Relaxed surfaces of SiCu2Se3 (Cc)

Miller indices refer to the conventional cell with roughly a = 11.6 Å, b = 6.7 Å, c = 7.5 Å, beta = 121.1°. A slab's termination, or an adsorbate's site, needn't be the most stable one. Unless it was free, the lattice is the bulk crystal's, which may come from another functional.

A (100) slab (12 Cu, 18 Se and 6 Si atoms), relaxed in r2SCAN with the first 16 atoms held:
36
Lattice="6.6832 0 0 0 7.4541 0 0 0 29.0931" pbc="T T F"
Cu 3.861 2.643 12.054
Cu 2.822 6.37 12.054
Se 6.165 2.015 12.554
Se 0.518 5.742 12.554
Si 0.555 3.691 13.878
Si 6.128 7.418 13.878
Se 2.739 3.148 14.136
Se 3.944 6.875 14.136
Cu 2.743 1.111 15.356
Cu 3.94 4.838 15.356
Se 0.593 0.204 15.803
Se 6.091 3.931 15.803
Cu 6.164 1.89 17.039
Cu 0.52 5.617 17.039
Se 3.859 1.263 17.538
Se 2.824 4.99 17.538
Se 3.848 2.649 7.588
Se 3.039 6.357 7.553
Cu 0.85 6.25 8.373
Si 3.863 0.722 8.879
Si 2.871 4.339 8.875
Se 0.643 3.882 8.961
Se 6.05 0.311 9.297
Cu 6.13 5.55 10.307
Cu 0.641 2.009 10.414
Se 2.721 0.957 10.83
Se 3.971 4.683 10.836
Si 3.849 6.691 18.878
Si 2.83 2.919 18.951
Se 0.62 2.374 19.148
Se 6.026 6.031 19.124
Cu 0.855 0.176 19.82
Cu 5.671 3.906 19.958
Se 3.951 2.647 20.929
Cu 3.301 4.776 20.862
Se 2.819 6.967 20.884

A (010) slab (16 Cu, 24 Se and 8 Si atoms), relaxed in r2SCAN:
48
Lattice="7.4541 0 0 -1.5044 9.9687 0 0 0 25.3702" pbc="T T F"
Se 5.95 5.362 6.647
Si 0.001 0.171 6.835
Se 4.041 1.978 6.979
Se 0.509 8.772 7.21
Cu 4.318 6.551 7.694
Cu 2.22 3.099 7.859
Cu 5.77 3.409 7.903
Si 3.677 0.099 8.205
Cu -0.142 6.45 8.164
Se 4.215 8.846 8.228
Se 0.198 2.028 8.276
Se 2.262 5.419 8.297
Se 3.147 0.457 10.416
Cu 1.117 1.674 10.428
Se 4.992 3.855 10.444
Se -0.51 7.09 10.432
Si 2.921 5.156 10.459
Cu 4.882 8.298 10.48
Cu 1.181 8.352 11.511
Se 6.858 0.437 11.602
Cu 4.832 1.69 11.579
Se 1.249 3.846 11.562
Si 6.639 5.157 11.574
Se 3.195 7.082 11.619
Si 7.391 0.173 13.797
Se 3.948 2.098 13.751
Se 6.105 5.422 13.768
Cu 4.08 6.674 13.791
Se 0.497 8.831 13.808
Cu 1.933 3.368 13.86
Si 3.674 0.172 14.911
Se 0.243 2.106 14.938
Cu 5.635 3.313 14.89
Cu 0.365 6.658 14.942
Se 4.239 8.839 14.926
Se 2.395 5.441 14.954
Se 3.015 0.435 17.073
Se 4.967 3.862 17.142
Se -0.555 7.012 17.095
Cu 0.611 1.466 17.206
Si 2.924 5.084 17.165
Cu 1.468 8.083 17.511
Cu 5.018 8.393 17.468
Cu 5.07 1.567 17.676
Se 1.261 3.788 18.16
Se 3.289 6.962 18.391
Si -0.751 5.156 18.535
Se 6.703 0.377 18.723

A (100) slab (12 Cu, 18 Se and 6 Si atoms), relaxed in r2SCAN with the first 12 atoms held:
36
Lattice="6.6832 0 0 0 7.4541 0 0 0 27.8577" pbc="T T F"
Cu 3.861 2.643 12.054
Cu 2.822 6.37 12.054
Se 6.165 2.015 12.554
Se 0.518 5.742 12.554
Si 0.555 3.691 13.878
Si 6.128 7.418 13.878
Se 2.739 3.148 14.136
Se 3.944 6.875 14.136
Cu 2.743 1.111 15.356
Cu 3.94 4.838 15.356
Se 0.593 0.204 15.803
Se 6.091 3.931 15.803
Se 3.681 2.586 7.414
Se 3.002 6.313 7.414
Cu 5.865 2.496 8.272
Cu 0.818 6.223 8.272
Si 3.746 0.638 8.774
Si 2.937 4.365 8.774
Se 5.984 0.247 9.162
Se 0.699 3.974 9.162
Cu 0.582 1.888 10.432
Cu 6.102 5.615 10.432
Se 2.725 0.946 10.762
Se 3.958 4.673 10.762
Cu 6.141 1.885 17.063
Cu 0.542 5.612 17.063
Se 3.841 1.273 17.528
Se 2.842 5 17.528
Si 2.826 2.972 18.931
Si 3.857 6.699 18.931
Se 0.623 2.338 19.1
Se 6.06 6.065 19.1
Cu 0.975 0.151 19.839
Cu 5.708 3.878 19.839
Se 3.788 3.16 20.873
Se 2.895 6.887 20.873

A (110) slab (16 Cu, 24 Se and 8 Si atoms), relaxed in r2SCAN with the first 18 atoms held:
48
Lattice="7.4882 0 0 1.4294 11.9469 0 0 0 25.2422" pbc="T T F"
Cu 6.185 3.332 10.849
Cu 3.155 9.305 10.849
Se 6.495 0.996 11.084
Se 3.465 6.97 11.084
Cu 4.419 -0.001 11.712
Cu 1.39 5.973 11.712
Se 2.835 1.812 11.939
Se 7.294 7.786 11.939
Cu 0.806 0.785 12.621
Cu 5.265 6.758 12.621
Se 5.602 4.398 12.94
Se 2.573 10.371 12.94
Cu 3.57 3.372 13.616
Cu 8.029 9.346 13.616
Se 1.71 4.95 13.904
Se 6.169 10.924 13.904
Si 7.074 3.977 14.61
Si 4.044 9.951 14.61
Se 2.857 6.413 7.238
Se 5.767 0.828 7.294
Cu 2.106 8.338 8.092
Se 1.799 1.284 8.329
Se 6.24 7.2 8.362
Cu 3.913 0.149 8.506
Cu 0.866 6.085 8.502
Si 7.105 0.429 8.968
Si 4.168 6.123 9.091
Se 4.476 3.799 9.188
Se 1.303 9.959 9.407
Si 2.418 2.862 9.96
Si 6.775 8.818 9.992
Se 0.719 4.358 10.088
Se 5.126 10.36 10.07
Se 7.347 1.605 14.666
Se 4.279 7.589 14.693
Si 5.3 0.659 15.561
Si 2.251 6.537 15.63
Se 7.987 8.015 15.612
Se 3.648 2.204 15.719
Cu 1.773 0.827 15.769
Cu 6.079 6.616 15.798
Cu 4.355 4.365 16.514
Se 6.664 4.555 16.731
Cu 8.395 9.967 16.715
Se 3.285 10.593 16.667
Cu 5.385 10.995 17.378
Se 2.734 5.664 17.555
Se 7.429 11.864 17.62

A (201) slab (16 Cu, 24 Se and 8 Si atoms), relaxed in r2SCAN with the first 19 atoms held:
48
Lattice="6.6832 0 0 3.3416 11.5588 0 0 0 27.8835" pbc="T T F"
Cu 2.743 1.704 11.595
Se 2.824 6.144 11.892
Se 0.593 1.078 12.39
Si 3.897 8.228 12.364
Cu 6.164 3.132 12.778
Se 6.08 7.849 12.831
Cu 7.282 9.9 13.202
Se 3.859 2.782 13.499
Si 2.786 4.865 13.971
Se 2.749 9.274 13.997
Se 7.286 4.486 14.438
Cu 3.861 11.329 14.385
Cu 6.084 6.537 14.81
Se 6.165 10.978 15.106
Si 3.897 1.502 15.578
Se 3.934 5.911 15.605
Se 6.08 1.124 16.045
Cu 2.822 7.966 15.992
Cu 7.282 3.174 16.417
Se 7.04 4.488 7.303
Se 3.789 6.244 7.669
Si 5.869 6.068 8.452
Se 7.101 8.019 8.615
Se 6.281 1.228 8.757
Cu 2.704 7.701 9.101
Si 7.373 3.249 9.201
Se 2.857 2.976 9.604
Cu 4.057 5.117 9.796
Cu 6.201 9.479 10.169
Se 3.809 9.435 10.329
Si 6.133 0.076 10.723
Cu 6.67 6.778 10.671
Se 6.152 4.449 10.801
Se 7.296 11.236 11.24
Se 7.245 7.562 16.724
Se 2.791 2.726 17.154
Si 6.231 9.607 17.161
Cu 9.305 10.937 17.542
Se 4.064 9.145 17.739
Cu 3.95 4.804 17.799
Se 6.186 4.17 18.274
Cu 3.012 0.907 18.409
Si 7.205 6.047 18.921
Se 7.41 10.576 18.937
Cu 4.291 7.433 19.317
Se 2.665 5.758 19.535
Cu 6.469 8.733 19.84
Se 6.051 6.757 20.776
